Relaxed structures from a DFT study of Pt on Si's site in SiC (P63mc)

They can include metastable forms and reference structures, such as a clean host or a free molecule. Learned potentials proposed many of the starting structures, and made any amorphous part.

A periodic cell (C80PtSi79, charge +2), relaxed in HSE06:
160
Lattice="-6.1558 10.6622 0 7.6948 -2.6655 -10.0772 -12.3116 -5.3311 0" pbc="T T T"
C -6.157 -5.331 -8.189
C -3.085 -5.336 -8.189
C -7.694 -2.664 -8.191
C -4.626 -2.661 -8.193
C 4.627 -2.661 -8.192
C -1.627 -2.616 -8.23
C 1.627 -2.615 -8.229
C -9.232 -0.002 -8.191
C -6.156 -0.001 -8.19
C -3.086 0.003 -8.193
C 0.001 0.008 -8.189
C 3.087 0.005 -8.193
C -10.772 2.664 -8.19
C -7.694 2.655 -8.193
C -4.618 2.656 -8.193
C -1.538 2.665 -8.189
C 1.541 2.668 -8.19
C -6.156 5.23 -8.229
C -3.07 5.327 -8.188
C 0.003 5.33 -8.189
Si -4.63 -6.228 -7.555
Si -6.167 -3.557 -7.555
Pt 0 -3.554 -7.585
Si -7.695 -0.888 -7.558
Si -4.624 -0.887 -7.553
Si 4.622 -0.886 -7.552
Si -9.241 1.768 -7.556
Si -6.157 1.769 -7.553
Si -3.071 1.78 -7.552
Si 0.003 1.792 -7.555
Si 3.08 1.789 -7.555
Si -1.523 4.437 -7.555
Si 1.542 4.443 -7.557
Si 0.011 7.102 -7.554
Si -3.132 -3.581 -7.537
Si -1.542 -0.83 -7.536
Si 1.545 -0.829 -7.536
Si -7.745 4.408 -7.537
Si -4.567 4.41 -7.536
Si -3.023 7.082 -7.536
C -7.693 -6.22 -5.661
C -9.234 -3.552 -5.664
C -6.158 -3.555 -5.664
C -3.085 -3.556 -5.658
C -10.773 -0.89 -5.664
C -7.695 -0.888 -5.664
C -4.616 -0.889 -5.662
C -1.541 -0.881 -5.658
C 1.543 -0.88 -5.658
C -12.308 1.776 -5.663
C -9.234 1.775 -5.664
C -6.155 1.777 -5.662
C -3.076 1.777 -5.662
C 0 1.777 -5.663
C -10.773 4.442 -5.663
C -7.7 4.436 -5.658
C -4.611 4.437 -5.658
C -1.537 4.442 -5.662
C -3.068 7.107 -5.657
C -6.155 7.108 -5.575
Si -9.223 -5.321 -5.035
Si -6.154 -5.331 -5.038
Si -7.696 -2.664 -5.043
Si -4.629 -2.663 -5.036
Si -1.584 -2.64 -5.018
Si -12.308 -0.001 -5.039
Si -9.235 -0.003 -5.044
Si -6.158 -0.002 -5.042
Si -3.086 0.006 -5.034
Si 0.001 0.01 -5.027
Si -13.835 2.669 -5.032
Si -10.771 2.664 -5.039
Si -7.698 2.652 -5.036
Si -4.615 2.654 -5.034
Si -1.537 2.666 -5.035
Si 1.539 2.667 -5.04
Si -9.242 5.325 -5.027
Si -6.155 5.278 -5.018
Si -3.067 5.326 -5.026
Si -4.569 8.023 -5.018
C -10.775 -2.667 -3.153
C -7.695 -2.667 -3.152
C -4.615 -2.667 -3.151
C -12.313 -0.001 -3.151
C -9.235 0 -3.153
C -6.154 0 -3.152
C -10.772 2.666 -3.151
C -7.695 2.667 -3.151
C -12.309 5.33 -3.15
C -9.234 -5.331 -3.149
C -3.076 0 -3.149
C 0.001 0 -3.147
C -13.848 2.665 -3.148
C -4.615 2.666 -3.149
C -1.538 2.665 -3.149
C -9.234 5.33 -3.146
C -6.155 5.332 -3.144
C -3.076 5.331 -3.147
C -7.693 7.996 -3.144
C -4.617 7.996 -3.144
Si -10.772 -4.441 -2.519
Si -7.693 -4.446 -2.532
Si -12.312 -1.777 -2.521
Si -9.239 -1.78 -2.538
Si -6.153 -1.779 -2.536
Si -3.084 -1.774 -2.516
Si -13.848 0.889 -2.518
Si -10.777 0.89 -2.533
Si -7.696 0.891 -2.536
Si -4.614 0.89 -2.529
Si -1.538 0.891 -2.517
Si -6.155 3.546 -2.516
Si -15.38 3.557 -2.515
Si -12.31 3.554 -2.52
Si -9.235 3.552 -2.519
Si -3.074 3.553 -2.517
Si -10.774 6.218 -2.519
Si -7.698 6.217 -2.514
Si -4.611 6.217 -2.514
Si -6.154 8.89 -2.514
C -10.772 -4.443 -0.624
C -12.312 -1.778 -0.624
C -9.238 -1.78 -0.635
C -6.151 -1.78 -0.634
C -13.851 0.889 -0.624
C -10.782 0.894 -0.63
C -7.694 0.893 -0.634
C -4.606 0.894 -0.629
C -1.537 0.889 -0.624
C -15.389 3.552 -0.624
C -12.312 3.553 -0.625
C -9.233 3.554 -0.624
C -6.155 3.554 -0.623
C -3.076 3.555 -0.624
C -13.85 6.208 -0.63
C -10.772 6.219 -0.624
C -7.694 6.219 -0.624
C -4.616 6.219 -0.625
C -9.233 8.885 -0.623
C -6.155 8.885 -0.625
Si -7.695 -2.671 -0.072
Si -9.239 0.002 -0.072
Si -6.151 0.002 -0.071
Si -10.781 -2.67 -0.007
Si -12.319 -0.003 -0.007
Si -3.069 -0.002 -0.005
Si 0 -0.002 -0.002
Si -13.85 2.664 -0.002
Si -10.773 2.671 -0.008
Si -7.695 2.674 -0.006
Si -4.613 2.673 -0.005
Si -1.54 2.665 -0.002
Si -15.395 5.326 -0.006
Si -12.306 5.327 -0.007
Si -9.231 5.332 -0.002
Si -6.154 5.334 -0.001
Si -3.078 5.332 -0.002
Si -10.765 7.992 -0.006
Si -7.691 7.995 -0.001
Si -4.617 7.995 -0.001

A periodic cell (C80PtSi79, charge +1, net moment 1 μB), relaxed in HSE06:
160
Lattice="-6.1558 10.6622 0 7.6948 -2.6655 -10.0772 -12.3116 -5.3311 0" pbc="T T T"
Si -7.686 -2.669 -10.071
Si 4.62 -2.664 -10.075
Si -9.23 0 -10.069
Si 0.003 -0.003 -10.073
Si 3.087 -0.006 -10.071
Si -3.078 5.331 -10.074
Si -1.556 2.649 -10.043
Si 1.572 2.646 -10.032
Si 0.006 5.35 -10.044
C -6.158 -5.331 -8.194
C -3.079 -5.332 -8.197
C -7.692 -2.667 -8.185
C -4.619 -2.664 -8.197
C -1.538 -2.663 -8.197
C 1.542 -2.664 -8.193
C 4.618 -2.667 -8.188
C -9.233 -0.001 -8.184
C -6.157 0 -8.189
C -3.082 0.001 -8.194
C 0.003 0.002 -8.19
C 3.081 -0.002 -8.185
C -10.773 2.662 -8.193
C -7.695 2.663 -8.194
C -4.618 2.663 -8.191
C -1.546 2.66 -8.165
C 1.555 2.657 -8.156
C -6.154 5.331 -8.195
C -3.075 5.331 -8.189
C 0.002 5.337 -8.166
Si -4.622 -6.223 -7.575
Si -6.154 -3.555 -7.561
Si -3.082 -3.551 -7.58
Si 0.004 -3.552 -7.576
Si -7.693 -0.89 -7.556
Si -4.619 -0.889 -7.562
Si -1.54 -0.881 -7.575
Si 1.541 -0.889 -7.559
Si 4.618 -0.891 -7.558
Si -9.233 1.777 -7.559
Si -6.158 1.776 -7.561
Si -3.086 1.773 -7.55
Si -7.695 4.439 -7.575
Si -4.614 4.44 -7.569
Si -3.077 7.108 -7.559
Si 0.003 1.775 -7.548
Si 3.09 1.77 -7.541
Si -1.54 4.443 -7.549
Si 1.544 4.442 -7.546
Si 0.001 7.114 -7.549
C -7.696 -6.221 -5.664
C -9.229 -3.557 -5.653
C -6.156 -3.555 -5.665
C -3.086 -3.549 -5.687
C -10.771 -0.888 -5.656
C -7.695 -0.889 -5.662
C -4.618 -0.888 -5.666
C -1.54 -0.872 -5.686
C 1.538 -0.889 -5.663
C -12.313 1.778 -5.658
C -9.234 1.778 -5.663
C -6.158 1.778 -5.664
C -3.082 1.777 -5.659
C 0 1.778 -5.658
C -10.785 4.436 -5.685
C -7.697 4.44 -5.678
C -4.611 4.439 -5.674
C -1.539 4.443 -5.658
C -6.154 7.113 -5.679
C -3.078 7.108 -5.663
Si -1.544 -2.657 -5.108
Si -9.243 5.333 -5.106
Si -6.158 5.334 -5.092
Si -6.159 -5.331 -5.049
Si -10.77 -2.666 -5.037
Si -7.694 -2.665 -5.038
Si -4.621 -2.663 -5.049
Si -9.233 0 -5.039
Si -6.157 0 -5.042
Si -3.081 0.001 -5.048
Si 0 0.002 -5.047
Si 3.079 -0.002 -5.038
Si -10.773 2.665 -5.046
Si -7.696 2.665 -5.046
Si -4.62 2.665 -5.044
Si -1.54 2.665 -5.038
Si -3.077 5.332 -5.043
Si 0.001 5.331 -5.038
Si -4.615 7.998 -5.045
Si -1.539 7.997 -5.039
C -4.625 -2.661 -3.154
C -1.548 -2.561 -3.237
C -12.312 -0.001 -3.151
C -9.234 0 -3.151
C -6.156 0.002 -3.152
C -3.078 0.009 -3.156
C -0.002 0.007 -3.155
C -13.852 2.665 -3.15
C -10.78 2.664 -3.155
C -7.694 2.665 -3.15
C -4.611 2.664 -3.153
C -12.321 5.326 -3.157
C -9.327 5.289 -3.231
C -6.072 5.284 -3.2
C -3.072 5.327 -3.153
C -4.614 7.997 -3.15
C -9.235 -5.333 -3.15
C -10.773 -2.665 -3.15
C -7.696 -2.665 -3.15
C -1.539 2.666 -3.15
Si -10.769 -4.438 -2.519
Si -7.702 -4.44 -2.519
Si -12.311 -1.777 -2.519
Si -9.235 -1.777 -2.52
Si -6.165 -1.772 -2.519
Si -3.112 -1.754 -2.511
Si -13.844 0.89 -2.517
Si -10.773 0.882 -2.519
Si -7.696 0.882 -2.519
Si -4.621 0.887 -2.517
Si -1.539 0.893 -2.517
Si -9.237 3.521 -2.508
Si -6.153 3.517 -2.497
Si -15.383 3.557 -2.517
Si -12.316 3.552 -2.518
Si -3.074 3.553 -2.515
Si -10.812 6.238 -2.51
Pt -7.706 6.229 -2.514
Si -4.58 6.236 -2.496
Si -6.128 8.904 -2.509
C -10.772 -4.444 -0.627
C -12.312 -1.778 -0.627
C -9.233 -1.777 -0.628
C -6.153 -1.778 -0.626
C -13.849 0.889 -0.626
C -10.772 0.888 -0.628
C -7.692 0.889 -0.626
C -4.613 0.886 -0.625
C -1.538 0.887 -0.625
C -6.15 3.55 -0.615
C -15.39 3.552 -0.624
C -12.313 3.554 -0.627
C -9.234 3.553 -0.622
C -3.077 3.553 -0.624
C -13.85 6.219 -0.627
C -10.769 6.218 -0.623
C -4.611 6.217 -0.613
C -9.229 8.881 -0.624
C -6.155 8.882 -0.623
C -7.675 6.203 -0.452
Si -12.31 -5.329 -0.002
Si -10.772 -2.665 -0.008
Si -7.695 -2.666 -0.006
Si -12.312 -0.001 -0.006
Si -9.233 0 -0.007
Si -6.153 0 -0.003
Si -13.851 2.664 0
Si -10.779 2.662 -0.002
Si -1.537 2.666 -0.003
Si -15.39 5.329 -0.004
Si -12.316 5.327 -0.001

A periodic cell (C80PtSi79, net moment 2 μB), relaxed in HSE06:
160
Lattice="-6.1558 10.6622 0 7.6948 -2.6655 -10.0772 -12.3116 -5.3311 0" pbc="T T T"
Si 0.007 -0.005 -10.076
Si -7.703 2.663 -10.076
Si 1.546 2.663 -10.073
Si -3.077 5.325 -10.064
Si 0.001 5.328 -10.076
Si -4.639 2.65 -10.047
Si -1.516 2.65 -10.045
C -6.157 -5.332 -8.193
C -3.077 -5.331 -8.192
C -7.697 -2.665 -8.194
C -4.616 -2.663 -8.195
C -1.535 -2.664 -8.195
C 1.541 -2.67 -8.192
C 4.616 -2.671 -8.194
C -9.236 0.001 -8.187
C -6.163 0 -8.193
C -3.074 0.004 -8.194
C 0.004 -0.003 -8.187
C 3.076 -0.001 -8.194
C -10.775 2.667 -8.187
C -7.7 2.662 -8.189
C -4.632 2.656 -8.162
C -1.523 2.657 -8.161
C 1.543 2.664 -8.184
C -6.152 5.331 -8.193
C -3.076 5.331 -8.175
C 0 5.332 -8.186
Si -4.617 -6.217 -7.559
Si -6.16 -3.552 -7.57
Si -3.073 -3.551 -7.571
Si 0.002 -3.555 -7.561
Si -7.698 -0.89 -7.559
Si -4.618 -0.879 -7.575
Si -1.538 -0.888 -7.56
Si 1.54 -0.893 -7.559
Si 4.612 -0.893 -7.569
Si -9.238 1.779 -7.556
Si -3.077 1.777 -7.552
Si 3.08 1.775 -7.558
Si -7.69 4.44 -7.567
Si -4.618 4.439 -7.553
Si -1.535 4.44 -7.551
Si 1.539 4.442 -7.556
Si -3.078 7.108 -7.554
Si -0.001 7.109 -7.557
Si -6.166 1.772 -7.547
Si 0.01 1.771 -7.544
C -7.708 -6.224 -5.681
C -9.235 -3.554 -5.664
C -6.163 -3.546 -5.681
C -3.07 -3.546 -5.681
C -10.772 -0.887 -5.661
C -7.698 -0.886 -5.664
C -4.618 -0.869 -5.692
C -1.539 -0.887 -5.665
C 1.535 -0.891 -5.665
C -12.311 1.783 -5.661
C -9.237 1.783 -5.66
C -6.161 1.776 -5.657
C -3.075 1.779 -5.659
C 0.005 1.775 -5.654
C -7.682 4.439 -5.679
C -4.613 4.442 -5.661
C -1.535 4.445 -5.658
C -10.773 4.453 -5.66
C -6.154 7.107 -5.666
C -3.079 7.108 -5.661
Si -6.172 -5.322 -5.064
Si -4.617 -2.653 -5.098
Si -9.219 5.341 -5.064
Si -10.771 -2.664 -5.036
Si -7.699 -2.663 -5.043
Si -1.535 -2.664 -5.044
Si -12.309 0.005 -5.038
Si -9.235 0.005 -5.039
Si -6.157 0 -5.045
Si -3.078 0.002 -5.046
Si -0.001 -0.001 -5.038
Si 3.071 0 -5.041
Si -10.774 2.677 -5.036
Si -7.695 2.668 -5.04
Si -4.617 2.664 -5.039
Si -1.536 2.667 -5.038
Si -6.149 5.331 -5.039
Si -3.075 5.331 -5.038
Si -4.617 7.996 -5.039
Si -1.542 7.999 -5.042
C -9.271 -5.329 -3.151
C -7.71 -2.661 -3.153
C -4.615 -2.545 -3.249
C -9.236 0.009 -3.15
C -6.158 0.006 -3.155
C -3.076 0.009 -3.155
C -13.862 2.659 -3.152
C -7.684 2.662 -3.152
C -4.614 2.663 -3.15
C -12.473 5.293 -3.198
C -9.075 5.295 -3.197
C -6.12 5.331 -3.15
C -3.068 5.328 -3.15
C -7.681 7.999 -3.153
C -4.616 7.996 -3.15
C -10.776 -2.66 -3.148
C -12.307 0.007 -3.149
C -0.01 0.002 -3.15
C -10.773 2.685 -3.144
C -1.536 2.67 -3.149
Si -10.792 -4.438 -2.519
Si -7.746 -4.432 -2.509
Si -12.312 -1.771 -2.52
Si -9.242 -1.768 -2.52
Si -6.176 -1.772 -2.526
Si -3.056 -1.771 -2.526
Si -13.849 0.886 -2.52
Si -10.772 0.899 -2.519
Si -7.694 0.889 -2.52
Si -4.617 0.888 -2.521
Si -1.54 0.894 -2.52
Si -12.331 3.547 -2.507
Si -9.216 3.548 -2.506
Si -15.397 3.558 -2.52
Si -6.147 3.556 -2.519
Si -3.076 3.553 -2.52
Pt -10.774 6.218 -2.536
Si -7.644 6.23 -2.507
Si -4.599 6.22 -2.519
Si -6.151 8.89 -2.519
C -10.779 -4.442 -0.624
C -12.312 -1.776 -0.626
C -9.234 -1.776 -0.625
C -6.151 -1.787 -0.632
C -13.852 0.887 -0.626
C -10.771 0.892 -0.626
C -7.69 0.885 -0.627
C -4.616 0.885 -0.627
C -1.542 0.887 -0.626
C -12.319 3.549 -0.618
C -9.224 3.55 -0.618
C -15.394 3.554 -0.626
C -6.153 3.553 -0.624
C -3.078 3.552 -0.626
C -13.861 6.216 -0.618
C -7.685 6.217 -0.616
C -4.613 6.22 -0.624
C -9.236 8.875 -0.632
C -6.157 8.885 -0.623
C -10.772 6.177 -0.46
Si -10.774 -2.665 -0.003
Si -7.695 -2.669 -0.003
Si -12.311 0.002 -0.005
Si -9.231 0.001 -0.004
Si -6.152 -0.007 -0.004
Si -3.08 -0.006 -0.006
Si -0.003 0 0
Si -13.859 2.663 -0.002
Si -10.771 2.669 -0.002
Si -4.616 2.663 -0.004
Si -1.539 2.664 -0.004
Si -3.078 5.33 -0.003
Si -4.618 7.997 0

A periodic cell (C80PtSi79, charge -2, net moment 2 μB), relaxed in HSE06:
160
Lattice="-6.1558 10.6622 0 7.6948 -2.6655 -10.0772 -12.3116 -5.3311 0" pbc="T T T"
Si -4.604 2.673 -10.049
Si -1.551 2.674 -10.046
Si -3.077 5.315 -10.048
C -6.157 -5.33 -8.198
C -3.075 -5.332 -8.199
C -7.695 -2.666 -8.196
C -4.615 -2.661 -8.198
C -1.536 -2.663 -8.196
C 1.54 -2.663 -8.187
C 4.616 -2.666 -8.195
C -9.236 -0.001 -8.19
C -6.164 0 -8.197
C -3.074 0.006 -8.198
C 0.002 0.001 -8.186
C 3.074 0.002 -8.199
C -10.775 2.664 -8.196
C -7.699 2.659 -8.197
C -4.641 2.652 -8.15
C 1.542 2.664 -8.185
C -6.15 5.332 -8.198
C -0.001 5.331 -8.187
C -1.514 2.654 -8.146
C -3.077 5.358 -8.148
Si -4.616 -6.22 -7.562
Si -6.154 -3.551 -7.562
Si -3.075 -3.552 -7.562
Si 0.001 -3.556 -7.561
Si -7.694 -0.89 -7.56
Si -4.616 -0.876 -7.57
Si -1.541 -0.886 -7.56
Si 1.537 -0.889 -7.559
Si 4.611 -0.892 -7.569
Si -9.236 1.779 -7.559
Si -3.078 1.782 -7.552
Si 3.081 1.776 -7.559
Si -7.685 4.438 -7.57
Si -4.614 4.441 -7.552
Si 1.537 4.442 -7.558
Si -0.003 7.109 -7.559
Si -6.165 1.772 -7.542
Si 0.007 1.773 -7.538
Si -1.542 4.442 -7.55
Si -3.078 7.116 -7.54
C -7.708 -6.225 -5.699
C -9.231 -3.555 -5.665
C -6.159 -3.55 -5.682
C -3.073 -3.551 -5.682
C -10.772 -0.889 -5.661
C -7.696 -0.89 -5.665
C -4.617 -0.872 -5.699
C -1.541 -0.888 -5.664
C 1.535 -0.888 -5.664
C -12.313 1.78 -5.664
C -9.236 1.778 -5.665
C -6.166 1.772 -5.653
C -3.075 1.779 -5.656
C -10.772 4.439 -5.681
C -7.682 4.435 -5.698
C -4.615 4.443 -5.657
C -1.535 4.446 -5.653
C -6.157 7.108 -5.665
C 0.009 1.773 -5.646
C -3.08 7.115 -5.65
Si -6.153 -5.328 -5.044
Si -10.766 -2.667 -5.034
Si -7.685 -2.67 -5.038
Si -4.616 -2.666 -5.045
Si -1.547 -2.67 -5.039
Si -12.31 0.005 -5.037
Si -9.23 0.002 -5.039
Si -6.151 -0.005 -5.037
Si -3.085 -0.001 -5.04
Si -0.003 -0.004 -5.034
Si 3.082 -0.005 -5.042
Si -13.852 2.676 -5.037
Si -10.773 2.677 -5.038
Si -7.697 2.673 -5.037
Si -4.621 2.663 -5.039
Si -1.536 2.666 -5.037
Si -9.235 5.334 -5.044
Si -6.161 5.327 -5.04
Si -3.078 5.333 -5.037
Si -4.621 7.997 -5.035
C -9.261 -5.331 -3.153
C -7.695 -2.666 -3.152
C -4.615 -2.491 -3.241
C -9.233 0 -3.15
C -3.067 0.021 -3.15
C -10.773 2.668 -3.152
C -12.468 5.243 -3.241
C -9.082 5.247 -3.239
C -6.132 5.333 -3.15
C -7.695 7.997 -3.152
C -10.771 -2.664 -3.147
C -12.306 0.003 -3.149
C -6.166 0.012 -3.149
C -0.009 -0.001 -3.147
C -13.862 2.645 -3.149
C -7.689 2.652 -3.149
C -4.617 2.665 -3.149
C -1.532 2.674 -3.148
C -3.073 5.325 -3.148
C -4.621 7.996 -3.148
Si -7.693 -4.454 -2.527
Si -10.781 -4.446 -2.523
Si -12.307 -1.771 -2.521
Si -9.224 -1.779 -2.522
Si -6.141 -1.778 -2.525
Si -3.09 -1.775 -2.526
Si -13.852 0.884 -2.523
Si -10.768 0.899 -2.523
Si -7.69 0.892 -2.524
Si -4.619 0.884 -2.525
Si -1.542 0.896 -2.522
Si -15.39 3.555 -2.526
Si -12.32 3.565 -2.525
Si -9.227 3.569 -2.524
Si -6.16 3.556 -2.525
Si -3.079 3.552 -2.523
Pt -10.776 6.219 -2.495
Si -7.699 6.209 -2.524
Si -4.611 6.217 -2.523
Si -6.165 8.88 -2.521
C -10.775 -4.444 -0.627
C -12.309 -1.775 -0.628
C -9.229 -1.777 -0.627
C -6.148 -1.777 -0.624
C -13.851 0.888 -0.627
C -10.77 0.893 -0.627
C -7.692 0.891 -0.625
C -4.617 0.889 -0.626
C -1.54 0.89 -0.626
C -15.393 3.553 -0.63
C -12.315 3.558 -0.624
C -9.23 3.561 -0.624
C -6.157 3.556 -0.627
C -3.079 3.554 -0.628
C -13.85 6.215 -0.625
C -7.696 6.216 -0.621
C -4.616 6.219 -0.625
C -9.238 8.885 -0.625
C -6.16 8.883 -0.624
C -10.771 6.219 -0.365
Si -10.768 -2.665 -0.006
Si -7.681 -2.671 -0.011
Si -12.308 0.005 -0.005
Si -9.23 0.002 -0.007
Si -6.154 -0.007 -0.004
Si -3.081 -0.009 -0.007
Si -0.002 -0.002 -0.005
Si -13.848 2.672 -0.008
Si -10.77 2.682 -0.011
Si -7.7 2.671 -0.004
Si -4.621 2.665 -0.008
Si -1.538 2.666 -0.005
Si -15.384 5.331 -0.008
Si -6.163 5.333 -0.003
Si -3.078 5.332 -0.005
Si -7.707 7.99 -0.006
Si -4.619 7.997 -0.004
